Relaxed point defects in BN (F-43m)

Each is one defect in a periodic cell, named by the atoms that it adds and removes. Nearby atoms may have rearranged, and its site needn't be the most stable one. Unless it was free, the lattice is the bulk crystal's, which may come from another functional.

Mg in place of one B atom (B63MgN64, charge +3), loosely relaxed in r2SCAN:
128
Lattice="-7.2195 0 7.2195 0 7.2195 7.2195 -7.2195 7.2195 0" pbc="T T T"
B -3.609 3.609 0.005
Mg -7.22 7.219 0.006
B -3.612 1.809 1.804
B -5.409 3.605 1.806
B -1.81 3.611 1.805
B -3.606 5.41 1.805
N -2.708 2.707 2.709
N -4.511 4.512 2.708
N -6.318 6.318 2.709
N -8.12 8.119 2.709
B -3.612 0.019 3.607
B -5.411 1.809 3.605
B -1.809 1.811 3.609
B -7.203 3.608 3.608
B -3.61 3.609 3.608
B -0.017 3.611 3.607
B -9.024 5.413 3.616
B -5.409 5.408 3.61
B -1.807 5.41 3.605
B -7.219 7.218 3.609
B -3.609 7.2 3.607
B -5.415 9.024 3.616
N -4.512 2.706 4.515
N -6.315 4.512 4.514
N -2.708 4.512 4.514
N -8.122 6.317 4.514
N -4.511 6.314 4.514
N -9.927 8.123 4.513
N -6.317 8.121 4.514
N -8.124 9.926 4.514
B -3.607 1.809 5.409
B -9.025 3.618 5.41
B -5.41 3.612 5.409
B -1.81 3.607 5.408
B -10.821 5.414 5.412
B -7.217 5.415 5.412
B -3.612 5.409 5.41
B -9.024 7.222 5.413
B -5.415 7.216 5.412
B -7.221 9.024 5.412
B -3.618 9.023 5.411
B -5.414 10.82 5.41
N -6.318 2.71 6.322
N -8.122 4.513 6.319
N -4.512 4.511 6.319
N -9.926 6.316 6.318
N -6.317 6.317 6.319
N -2.709 6.317 6.322
N -11.73 8.121 6.323
N -8.121 8.122 6.318
N -4.513 8.121 6.319
N -9.927 9.926 6.318
N -6.317 9.925 6.319
N -8.121 11.727 6.321
B -7.219 3.615 7.218
B -3.609 3.609 7.2
B -9.024 5.415 7.218
B -5.416 5.416 7.215
B -10.824 7.22 7.218
B -7.22 7.219 7.216
B -3.615 7.218 7.218
B -12.609 9.049 7.223
B -9.023 9.022 7.216
B -5.415 9.023 7.218
B -7.219 10.824 7.218
B -9.049 12.608 7.222
N -8.119 2.71 8.122
N -9.926 4.512 8.127
N -6.316 4.514 8.125
N -11.729 6.319 8.123
N -8.122 6.315 8.124
N -4.514 6.316 8.125
N -9.925 8.122 8.125
N -6.317 8.122 8.124
N -2.71 8.119 8.123
N -8.122 9.924 8.125
N -4.512 9.926 8.126
N -11.706 9.953 8.137
N -9.952 11.705 8.137
N -6.318 11.727 8.124
N -13.378 8.28 8.284
N -8.28 13.377 8.284
B -7.215 1.83 9.046
B -5.414 3.621 9.022
B -7.222 5.416 9.021
B -3.621 5.414 9.021
B -12.61 7.221 9.044
B -9.022 7.216 9.02
B -5.417 7.222 9.021
B -1.829 7.217 9.044
B -10.818 9.024 9.021
B -7.217 9.021 9.021
B -9.025 10.817 9.022
B -7.224 12.608 9.044
N -8.123 4.511 9.928
N -9.926 6.315 9.93
N -6.316 6.316 9.929
N -8.123 8.121 9.929
N -4.513 8.123 9.929
N -9.927 9.926 9.931
N -6.316 9.925 9.929
N -11.732 11.731 9.931
N -11.703 8.135 9.956
N -13.524 9.954 9.955
N -8.133 11.703 9.955
N -9.955 13.522 9.957
B -5.417 5.415 10.817
B -7.22 7.219 10.822
B -9.022 9.023 10.817
B -10.83 10.829 10.824
N -8.121 6.318 11.733
N -9.95 8.132 11.71
N -6.319 8.12 11.732
N -11.729 9.927 11.734
N -8.131 9.952 11.71
N -13.528 11.705 11.71
N -9.929 11.731 11.734
N -11.709 13.525 11.711
B -9.046 7.223 12.61
B -5.393 7.217 12.609
B -7.227 9.046 12.608
B -14.432 12.611 12.608
N -8.276 8.277 13.387
N -13.381 13.379 13.385
N -9.953 9.953 13.532
N -11.706 11.704 13.534
B -9.052 9.051 14.422
B -12.607 12.607 14.423

Mg in place of one B atom (B63MgN64, atomic moments summing to 0.8 μB), loosely relaxed in r2SCAN:
128
Lattice="-7.2195 0 7.2195 0 7.2195 7.2195 -7.2195 7.2195 0" pbc="T T T"
Mg -7.218 7.219 0.016
B -5.415 3.609 1.805
N -2.705 2.707 2.706
N -4.512 4.513 2.706
N -6.317 6.319 2.708
N -8.119 8.12 2.709
B -1.805 1.807 3.612
B -3.609 3.609 3.609
B -9.029 5.409 3.621
B -5.413 5.413 3.612
B -10.83 7.217 3.612
B -7.218 7.219 3.611
B -3.606 7.22 3.613
B -5.409 9.029 3.619
N -4.511 2.706 4.513
N -6.315 4.512 4.513
N -2.706 4.513 4.512
N -8.122 6.317 4.513
N -4.511 6.315 4.512
N -9.925 8.122 4.512
N -6.316 8.122 4.513
N -8.121 9.928 4.512
B -5.415 3.608 5.414
B -1.803 3.611 5.414
B -7.218 5.413 5.416
B -3.606 5.417 5.415
B -9.025 7.22 5.417
B -5.412 7.219 5.416
B -10.829 9.021 5.415
B -7.219 9.026 5.416
N -6.318 2.708 6.318
N -8.121 4.512 6.316
N -4.51 4.512 6.316
N -9.926 6.316 6.317
N -6.316 6.317 6.316
N -2.707 6.32 6.32
N -11.731 8.119 6.319
N -8.12 8.122 6.317
N -4.512 8.122 6.317
N -9.926 9.927 6.316
N -6.316 9.926 6.316
N -8.118 11.729 6.319
B -7.218 3.608 7.221
B -3.607 3.611 7.211
B -9.023 5.414 7.221
B -5.412 5.416 7.22
B -10.83 7.219 7.221
B -7.218 7.219 7.221
B -3.607 7.221 7.221
B -12.613 9.044 7.225
B -9.024 9.024 7.22
B -5.412 9.026 7.221
B -7.217 10.831 7.221
B -9.041 12.615 7.226
N -8.118 2.709 8.119
N -9.925 4.512 8.122
N -6.315 4.515 8.121
N -11.73 6.319 8.12
N -8.12 6.317 8.122
N -4.512 6.317 8.123
N -9.925 8.122 8.122
N -6.317 8.122 8.12
N -2.707 8.119 8.121
N -8.122 9.925 8.121
N -4.511 9.927 8.123
N -11.707 9.951 8.131
N -9.947 11.709 8.131
N -6.318 11.731 8.12
N -13.381 8.277 8.281
N -8.273 13.383 8.281
B -9.022 3.611 9.024
B -5.412 3.621 9.029
B -10.827 5.415 9.023
B -7.218 5.416 9.027
B -3.618 5.413 9.029
B -12.603 7.238 9.049
B -9.022 7.219 9.027
B -5.414 7.222 9.026
B -10.819 9.025 9.028
B -7.217 9.024 9.026
B -3.61 9.024 9.024
B -9.026 10.817 9.03
B -9.053 14.419 9.049
B -14.418 9.056 9.05
B -7.239 12.602 9.051
N -8.121 4.514 9.927
N -9.925 6.317 9.927
N -6.314 6.317 9.925
N -8.121 8.123 9.924
N -4.511 8.122 9.927
N -9.928 9.926 9.928
N -6.316 9.927 9.927
N -11.73 11.732 9.928
N -11.704 8.127 9.954
N -13.53 9.954 9.954
N -8.127 11.705 9.953
N -9.951 13.531 9.953
B -9.02 5.418 10.832
B -7.218 7.22 10.832
B -9.026 9.027 10.825
B -5.416 9.022 10.83
B -14.436 10.833 10.832
B -10.828 10.83 10.83
B -7.221 10.827 10.832
B -12.631 12.631 10.825
N -8.117 6.321 11.729
N -9.949 8.124 11.708
N -6.318 8.119 11.729
N -11.73 9.927 11.731
N -8.122 9.951 11.707
N -13.535 11.709 11.709
N -9.927 11.731 11.733
N -11.707 13.535 11.707
B -9.041 7.253 12.612
B -10.833 9.028 12.632
B -7.254 9.042 12.61
B -12.629 10.825 12.63
B -9.028 10.833 12.631
B -14.403 12.618 12.612
B -10.825 12.63 12.631
B -12.616 14.404 12.611
N -8.257 8.259 13.403
N -13.4 13.401 13.405
N -9.95 9.951 13.535
N -11.706 11.706 13.535
B -9.046 9.046 14.402
B -10.828 10.829 14.433
B -12.61 12.611 14.401

Mg in place of one B atom (B63MgN64, charge +2, atomic moments summing to 0.8 μB), loosely relaxed in r2SCAN:
128
Lattice="-7.2195 0 7.2195 0 7.2195 7.2195 -7.2195 7.2195 0" pbc="T T T"
Mg -7.218 7.216 0.01
B -1.807 3.61 1.802
B -3.606 5.409 1.802
N -2.705 2.703 2.706
N -4.511 4.509 2.706
N -6.318 6.317 2.707
N -8.118 8.117 2.707
B -3.609 0.006 3.606
B -1.806 1.806 3.608
B -7.211 3.606 3.607
B -3.608 3.606 3.603
B -0.006 3.608 3.605
B -5.41 5.408 3.606
B -7.219 7.216 3.608
B -3.608 7.206 3.607
B -5.41 9.025 3.615
N -4.51 2.704 4.511
N -6.313 4.51 4.511
N -2.706 4.509 4.511
N -8.122 6.313 4.512
N -4.511 6.312 4.512
N -9.926 8.12 4.511
N -6.315 8.12 4.511
N -8.122 9.924 4.511
B -3.607 1.804 5.407
B -5.412 3.607 5.406
B -1.806 3.605 5.407
B -7.217 5.411 5.411
B -3.609 5.409 5.407
B -9.024 7.218 5.411
B -5.413 7.215 5.41
B -7.22 9.021 5.411
B -3.615 9.023 5.408
N -6.316 2.707 6.318
N -8.121 4.51 6.316
N -4.511 4.509 6.314
N -9.927 6.314 6.316
N -6.315 6.313 6.316
N -2.707 6.315 6.318
N -11.73 8.118 6.318
N -8.121 8.119 6.316
N -4.511 8.118 6.316
N -9.927 9.924 6.316
N -6.316 9.924 6.315
N -8.12 11.726 6.317
B -5.391 1.825 7.215
B -7.218 3.609 7.215
B -3.609 3.608 7.197
B -9.023 5.412 7.215
B -5.414 5.412 7.214
B -1.826 5.389 7.215
B -10.825 7.217 7.215
B -7.218 7.216 7.214
B -3.611 7.216 7.215
B -9.022 9.02 7.214
B -5.414 9.021 7.215
B -7.218 10.823 7.215
N -8.119 2.708 8.121
N -9.925 4.51 8.122
N -6.314 4.51 8.122
N -11.729 6.316 8.119
N -8.121 6.314 8.122
N -4.511 6.313 8.122
N -9.925 8.121 8.123
N -6.316 8.118 8.121
N -2.708 8.116 8.12
N -11.706 9.948 8.133
N -8.123 9.924 8.122
N -4.512 9.923 8.122
N -9.949 11.705 8.133
N -6.319 11.726 8.12
N -13.376 8.278 8.282
N -8.28 13.374 8.282
B -5.412 3.618 9.021
B -7.219 5.413 9.02
B -3.62 5.41 9.021
B -12.604 7.224 9.043
B -9.021 7.216 9.019
B -5.415 7.218 9.019
B -10.818 9.023 9.022
B -7.217 9.019 9.019
B -3.612 9.024 9.021
B -14.428 9.051 9.042
B -9.025 10.815 9.022
B -5.411 10.823 9.022
B -7.229 12.601 9.044
B -9.051 14.428 9.042
N -8.121 4.51 9.926
N -9.925 6.314 9.926
N -6.315 6.313 9.927
N -8.122 8.12 9.927
N -4.511 8.119 9.927
N -9.926 9.924 9.929
N -6.317 9.923 9.926
N -11.73 11.728 9.928
N -11.703 8.128 9.954
N -13.526 9.95 9.952
N -8.13 11.701 9.953
N -9.952 13.523 9.952
B -9.024 5.41 10.822
B -5.412 5.41 10.818
B -7.219 7.216 10.822
B -9.025 9.023 10.818
B -5.413 9.023 10.823
B -10.828 10.826 10.823
B -9.026 12.628 10.834
N -8.119 6.315 11.73
N -9.948 8.124 11.71
N -6.318 8.117 11.729
N -11.728 9.924 11.733
N -8.125 9.947 11.708
N -13.531 11.704 11.708
N -9.927 11.727 11.732
N -11.708 13.527 11.709
B -9.044 7.231 12.605
B -7.237 9.043 12.604
B -12.629 10.82 12.626
B -9.026 10.833 12.627
B -14.42 12.609 12.604
B -10.821 12.628 12.627
B -12.612 14.422 12.604
N -8.267 8.266 13.392
N -13.389 13.386 13.392
N -9.949 9.948 13.534
N -11.705 11.703 13.535
B -9.05 9.047 14.411
B -10.827 10.825 14.435
B -12.606 12.604 14.411

Mn in place of one B atom (B63MnN64), loosely relaxed in r2SCAN:
128
Lattice="-7.2195 0 7.2195 0 7.2195 7.2195 -7.2195 7.2195 0" pbc="T T T"
Mn -7.22 7.219 0.009
B -3.612 1.805 1.806
B -1.805 3.61 1.806
B -3.608 5.412 1.806
N -2.707 2.706 2.707
N -4.513 4.511 2.706
N -6.317 6.318 2.706
N -8.121 8.12 2.707
B -7.22 3.609 3.611
B -3.61 3.609 3.61
B 0.001 3.61 3.61
B -9.029 5.41 3.618
B -5.415 5.413 3.612
B -1.806 5.414 3.609
B -7.219 7.219 3.61
B -3.608 7.219 3.611
B -9.024 9.024 3.612
B -5.41 9.028 3.616
N -4.512 2.707 4.511
N -6.316 4.512 4.512
N -2.706 4.51 4.512
N -8.122 6.316 4.51
N -4.514 6.317 4.511
N -9.927 8.122 4.511
N -6.316 8.123 4.511
N -8.121 9.925 4.511
B -9.028 3.615 5.412
B -5.414 3.611 5.416
B -10.822 5.41 5.412
B -7.22 5.415 5.415
B -3.612 5.414 5.413
B -9.024 7.219 5.415
B -5.415 7.22 5.416
B -10.827 9.025 5.415
B -7.22 9.023 5.417
B -3.616 9.028 5.412
B -9.023 10.826 5.415
N -6.317 2.706 6.317
N -8.122 4.512 6.316
N -4.512 4.513 6.314
N -9.927 6.317 6.316
N -6.316 6.316 6.316
N -2.709 6.316 6.316
N -11.731 8.121 6.315
N -8.123 8.12 6.317
N -4.512 8.122 6.316
N -9.926 9.927 6.315
N -6.316 9.927 6.314
N -8.121 11.73 6.317
B -10.829 3.61 7.218
B -7.219 3.608 7.22
B -3.61 3.609 7.221
B -9.024 5.415 7.219
B -5.414 5.413 7.221
B -10.832 7.22 7.22
B -7.219 7.218 7.22
B -3.608 7.219 7.22
B -9.024 9.024 7.22
B -5.416 9.023 7.22
B -12.603 9.054 7.235
B -7.22 10.829 7.22
B -9.054 12.604 7.235
N -8.121 2.708 8.12
N -9.925 4.512 8.121
N -6.317 4.511 8.121
N -11.73 6.316 8.121
N -8.122 6.317 8.121
N -4.511 6.316 8.121
N -9.927 8.122 8.121
N -6.317 8.12 8.121
N -2.71 8.122 8.12
N -11.71 9.947 8.125
N -8.123 9.926 8.122
N -4.513 9.926 8.12
N -9.948 11.711 8.123
N -6.318 11.73 8.119
N -13.415 8.244 8.244
N -8.242 13.414 8.244
B -7.219 5.415 9.025
B -9.024 7.22 9.025
B -5.414 7.218 9.025
B -10.822 9.027 9.029
B -7.219 9.024 9.024
B -12.63 10.836 9.029
B -9.028 10.823 9.029
B -5.415 10.827 9.024
B -10.836 12.63 9.029
B -12.602 7.235 9.056
B -14.423 9.056 9.057
B -7.235 12.6 9.058
B -9.055 14.423 9.055
N -8.123 4.513 9.925
N -9.926 6.315 9.924
N -6.317 6.316 9.926
N -11.709 8.122 9.947
N -8.121 8.122 9.926
N -4.512 8.122 9.925
N -13.535 9.947 9.947
N -9.927 9.927 9.926
N -6.316 9.926 9.925
N -11.732 11.731 9.927
N -8.124 11.71 9.948
N -9.947 13.534 9.946
B -7.219 7.219 10.832
B -9.028 9.027 10.823
B -5.415 9.024 10.828
B -10.83 10.828 10.83
B -12.63 12.63 10.824
B -10.829 14.437 10.83
N -8.122 6.317 11.729
N -9.947 8.124 11.711
N -6.317 8.121 11.73
N -11.732 9.926 11.731
N -8.125 9.947 11.709
N -13.535 11.711 11.71
N -9.927 11.73 11.731
N -11.711 13.534 11.711
B -9.055 7.235 12.605
B -7.237 9.055 12.604
B -12.63 10.824 12.631
B -14.422 12.603 12.604
B -12.604 14.421 12.605
N -8.242 8.242 13.415
N -13.417 13.415 13.416
N -9.947 9.946 13.535
N -11.711 11.711 13.534
B -9.056 9.055 14.421
B -12.602 12.602 14.421

Mn in place of one B atom (B63MnN64, charge -2, atomic moments summing to 3.6 μB), loosely relaxed in r2SCAN:
128
Lattice="-7.2195 0 7.2195 0 7.2195 7.2195 -7.2195 7.2195 0" pbc="T T T"
N -2.707 2.706 2.708
N -4.512 4.513 2.708
N -6.318 6.318 2.718
N -8.12 8.119 2.718
B -3.61 3.609 3.615
B -5.42 5.419 3.611
B -7.219 7.219 3.607
B -9.019 9.018 3.611
N -4.512 2.706 4.516
N -6.318 4.514 4.515
N -2.707 4.512 4.516
N -8.124 6.315 4.514
N -4.515 6.317 4.514
N -9.924 8.121 4.514
N -6.315 8.123 4.513
N -8.121 9.924 4.514
B -5.419 3.608 5.425
B -7.222 5.413 5.415
B -3.609 5.42 5.425
B -9.026 7.217 5.415
B -5.413 7.221 5.415
B -10.83 9.018 5.425
B -7.217 9.025 5.415
B -9.019 10.829 5.425
N -6.319 2.715 6.321
N -8.124 4.513 6.316
N -4.513 4.513 6.317
N -9.925 6.314 6.316
N -6.318 6.318 6.318
N -2.715 6.319 6.321
N -11.724 8.119 6.321
N -8.121 8.12 6.318
N -4.514 8.124 6.317
N -9.925 9.925 6.318
N -6.314 9.925 6.316
N -8.119 11.722 6.321
B -7.219 3.604 7.223
B -9.026 5.413 7.22
B -5.412 5.412 7.223
B -10.835 7.219 7.223
B -7.22 7.219 7.222
B -3.604 7.219 7.223
B -9.027 9.025 7.223
B -5.413 9.026 7.22
B -10.829 10.828 7.231
B -7.219 10.834 7.223
B -12.637 9.021 7.255
B -9.021 12.635 7.256
N -8.122 2.711 8.119
N -9.925 4.512 8.123
N -6.316 4.514 8.123
N -11.727 6.316 8.12
N -8.121 6.317 8.123
N -4.514 6.316 8.123
N -9.925 8.121 8.123
N -6.318 8.121 8.122
N -2.712 8.121 8.12
N -8.122 9.924 8.123
N -4.514 9.926 8.123
N -11.707 9.951 8.123
N -9.951 11.706 8.123
N -6.316 11.727 8.119
N -13.395 8.263 8.291
N -8.264 13.394 8.292
B -9.019 3.605 9.022
B -10.832 5.42 9.022
B -7.217 5.412 9.029
B -12.633 7.248 9.041
B -9.027 7.221 9.028
B -5.412 7.217 9.028
B -14.41 9.024 9.042
B -10.829 9.029 9.03
B -7.221 9.026 9.028
B -3.607 9.018 9.022
B -12.629 10.828 9.03
B -9.029 10.829 9.03
B -5.42 10.832 9.023
B -10.829 12.628 9.03
B -7.248 12.633 9.042
B -9.025 14.409 9.042
N -8.123 4.513 9.925
N -9.926 6.315 9.926
N -6.315 6.315 9.926
N -8.123 8.123 9.927
N -4.513 8.123 9.926
N -9.928 9.928 9.925
N -6.316 9.925 9.926
N -11.731 11.73 9.925
N -11.704 8.123 9.951
N -13.534 9.953 9.951
N -8.124 11.704 9.951
N -9.954 13.534 9.951
B -9.02 5.418 10.835
B -10.832 7.227 10.829
B -7.219 7.219 10.838
B -12.629 9.028 10.829
B -9.032 9.032 10.827
B -5.419 9.02 10.835
B -14.431 10.825 10.828
B -10.83 10.829 10.828
B -7.227 10.832 10.828
B -12.627 12.625 10.828
B -9.029 12.629 10.829
B -10.826 14.431 10.828
N -8.121 6.318 11.726
N -9.96 8.124 11.699
N -6.318 8.12 11.726
N -11.731 9.927 11.729
N -8.124 9.959 11.699
N -13.535 11.697 11.699
N -9.927 11.731 11.729
N -11.698 13.533 11.699
B -9.048 7.247 12.623
B -10.834 9.03 12.628
B -7.247 9.046 12.624
B -12.628 10.824 12.628
B -9.03 10.833 12.628
B -14.411 12.612 12.624
B -10.825 12.627 12.628
B -12.611 14.41 12.622
N -8.314 8.313 13.356
N -13.345 13.344 13.356
N -9.96 9.96 13.533
N -11.698 11.697 13.534
Mn -7.219 7.218 14.325
B -9.049 9.047 14.409
B -10.829 10.828 14.432
B -12.61 12.61 14.409

Mn in place of one B atom (B63MnN64, charge -4, atomic moments summing to 2.7 μB), loosely relaxed in r2SCAN:
128
Lattice="-7.2195 0 7.2195 0 7.2195 7.2195 -7.2195 7.2195 0" pbc="T T T"
N -2.706 2.705 2.705
N -4.514 4.512 2.705
N -6.319 6.319 2.718
N -8.12 8.12 2.719
B -3.61 3.609 3.61
B -5.423 5.422 3.608
B -7.219 7.219 3.607
B -9.016 9.015 3.609
N -4.512 2.706 4.512
N -6.317 4.513 4.512
N -2.706 4.512 4.512
N -8.123 6.315 4.514
N -4.514 6.317 4.511
N -9.925 8.121 4.511
N -6.315 8.124 4.514
N -8.121 9.925 4.511
B -5.421 3.608 5.427
B -7.221 5.411 5.412
B -3.609 5.421 5.427
B -9.028 7.217 5.412
B -5.411 7.221 5.412
B -10.829 9.017 5.427
B -7.218 9.027 5.413
B -9.017 10.829 5.427
N -6.318 2.722 6.317
N -8.123 4.515 6.315
N -4.511 4.512 6.316
N -9.924 6.315 6.315
N -6.317 6.317 6.317
N -2.723 6.317 6.317
N -11.716 8.121 6.317
N -8.122 8.121 6.318
N -4.516 8.123 6.315
N -9.927 9.927 6.317
N -6.315 9.923 6.314
N -8.121 11.715 6.317
B -7.219 3.605 7.22
B -9.028 5.411 7.218
B -5.409 5.408 7.222
B -10.833 7.219 7.22
B -7.22 7.219 7.22
B -3.605 7.219 7.22
B -12.645 9.012 7.243
B -9.03 9.029 7.222
B -5.412 9.028 7.218
B -10.829 10.829 7.232
B -7.22 10.832 7.22
B -9.013 12.645 7.243
N -8.121 2.718 8.119
N -9.926 4.512 8.121
N -6.316 4.515 8.123
N -11.72 6.317 8.12
N -8.122 6.317 8.12
N -4.515 6.315 8.122
N -9.924 8.122 8.123
N -6.317 8.12 8.12
N -2.719 8.121 8.119
N -8.123 9.923 8.123
N -4.513 9.926 8.121
N -11.707 9.951 8.124
N -9.951 11.707 8.124
N -6.318 11.719 8.119
N -13.381 8.278 8.295
N -8.278 13.38 8.295
B -9.016 3.608 9.021
B -10.831 5.422 9.02
B -7.217 5.41 9.032
B -12.643 7.24 9.023
B -9.029 7.221 9.032
B -5.409 7.217 9.031
B -14.418 9.015 9.024
B -10.831 9.03 9.032
B -7.221 9.029 9.031
B -3.609 9.016 9.02
B -12.628 10.827 9.032
B -9.031 10.831 9.032
B -5.423 10.83 9.02
B -10.827 12.627 9.032
B -7.24 12.643 9.024
B -9.015 14.418 9.023
N -8.123 4.511 9.924
N -9.928 6.316 9.924
N -6.314 6.314 9.924
N -8.123 8.124 9.924
N -4.511 8.122 9.925
N -9.927 9.927 9.927
N -6.317 9.927 9.925
N -11.731 11.731 9.927
N -11.704 8.124 9.953
N -13.534 9.953 9.953
N -8.125 11.704 9.953
N -9.953 13.533 9.952
B -9.018 5.421 10.829
B -10.83 7.231 10.83
B -7.22 7.219 10.834
B -12.628 9.029 10.826
B -9.03 9.03 10.833
B -5.421 9.017 10.829
B -14.427 10.828 10.828
B -10.83 10.829 10.831
B -7.232 10.83 10.829
B -12.628 12.628 10.833
B -9.03 12.628 10.827
B -10.827 14.426 10.829
N -8.122 6.316 11.715
N -9.957 8.122 11.702
N -6.317 8.122 11.714
N -11.731 9.926 11.731
N -8.123 9.956 11.702
N -13.537 11.701 11.702
N -9.927 11.73 11.731
N -11.701 13.535 11.702
B -9.025 7.237 12.641
B -10.828 9.03 12.632
B -7.236 9.022 12.642
B -12.627 10.831 12.632
B -9.03 10.827 12.632
B -14.422 12.634 12.642
B -10.831 12.627 12.632
B -12.634 14.421 12.641
N -8.309 8.308 13.361
N -13.349 13.349 13.361
N -9.958 9.958 13.536
N -11.7 11.699 13.537
Mn -7.218 7.219 14.378
B -9.022 9.02 14.421
B -10.829 10.829 14.424
B -12.637 12.637 14.421

Mn in place of one B atom (B63MnN64, charge -3, atomic moments summing to 3.1 μB), loosely relaxed in r2SCAN:
128
Lattice="-7.2195 0 7.2195 0 7.2195 7.2195 -7.2195 7.2195 0" pbc="T T T"
N -2.706 2.705 2.707
N -4.514 4.513 2.707
N -6.319 6.319 2.719
N -8.12 8.118 2.72
B -3.61 3.609 3.614
B -5.423 5.422 3.613
B -7.219 7.219 3.609
B -9.016 9.015 3.613
N -4.512 2.707 4.514
N -6.317 4.513 4.514
N -2.707 4.511 4.514
N -8.124 6.315 4.514
N -4.513 6.317 4.513
N -9.926 8.121 4.513
N -6.315 8.124 4.514
N -8.121 9.925 4.513
B -5.42 3.608 5.423
B -7.222 5.412 5.411
B -3.607 5.42 5.422
B -9.027 7.217 5.411
B -5.412 7.221 5.411
B -10.831 9.018 5.422
B -7.217 9.026 5.411
B -9.018 10.83 5.423
N -6.318 2.717 6.319
N -8.123 4.514 6.316
N -4.512 4.513 6.316
N -9.924 6.315 6.316
N -6.317 6.317 6.318
N -2.715 6.318 6.319
N -11.723 8.12 6.319
N -8.121 8.121 6.318
N -4.515 8.122 6.317
N -9.926 9.925 6.317
N -6.315 9.925 6.316
N -8.12 11.721 6.319
B -7.22 3.604 7.225
B -9.028 5.411 7.222
B -5.41 5.41 7.226
B -10.834 7.218 7.225
B -7.22 7.219 7.223
B -3.605 7.22 7.225
B -9.029 9.027 7.226
B -5.412 9.027 7.222
B -10.829 10.829 7.234
B -7.218 10.834 7.225
B -12.636 9.025 7.258
B -9.024 12.631 7.258
N -8.122 2.716 8.118
N -9.926 4.512 8.123
N -6.316 4.514 8.123
N -11.723 6.317 8.119
N -8.121 6.317 8.122
N -4.515 6.316 8.123
N -9.924 8.122 8.123
N -6.318 8.121 8.122
N -2.716 8.121 8.119
N -8.123 9.924 8.123
N -4.512 9.926 8.122
N -11.705 9.951 8.124
N -9.953 11.706 8.124
N -6.317 11.722 8.119
N -13.387 8.276 8.29
N -8.273 13.38 8.292
B -9.017 3.607 9.018
B -10.831 5.421 9.018
B -7.219 5.41 9.028
B -12.644 7.243 9.025
B -9.029 7.22 9.028
B -5.41 7.219 9.028
B -14.417 9.016 9.025
B -10.83 9.029 9.03
B -7.22 9.028 9.028
B -3.608 9.017 9.017
B -12.629 10.827 9.03
B -9.029 10.83 9.031
B -5.422 10.83 9.018
B -10.829 12.629 9.03
B -7.241 12.641 9.026
B -9.015 14.415 9.026
N -8.123 4.512 9.926
N -9.926 6.316 9.926
N -6.315 6.315 9.926
N -8.123 8.123 9.926
N -4.512 8.122 9.927
N -9.928 9.927 9.927
N -6.316 9.926 9.927
N -11.731 11.731 9.927
N -11.704 8.123 9.952
N -13.535 9.953 9.952
N -8.124 11.703 9.953
N -9.954 13.534 9.951
B -9.019 5.42 10.837
B -10.832 7.229 10.831
B -7.219 7.219 10.84
B -12.629 9.029 10.829
B -9.031 9.031 10.832
B -5.42 9.018 10.836
B -14.428 10.825 10.83
B -10.83 10.829 10.833
B -7.23 10.832 10.831
B -12.627 12.626 10.833
B -9.029 12.628 10.83
B -10.826 14.427 10.831
N -8.122 6.317 11.723
N -9.959 8.125 11.701
N -6.316 8.121 11.723
N -11.731 9.926 11.73
N -8.124 9.959 11.7
N -13.535 11.698 11.699
N -9.927 11.731 11.73
N -11.699 13.533 11.701
B -9.042 7.247 12.621
B -10.831 9.032 12.63
B -7.245 9.04 12.625
B -12.626 10.828 12.629
B -9.032 10.83 12.63
B -14.413 12.616 12.623
B -10.827 12.625 12.63
B -12.617 14.411 12.622
N -8.305 8.311 13.354
N -13.352 13.347 13.353
N -9.958 9.957 13.536
N -11.699 11.7 13.537
Mn -7.219 7.216 14.353
B -9.024 9.026 14.421
B -10.828 10.829 14.428
B -12.634 12.632 14.421
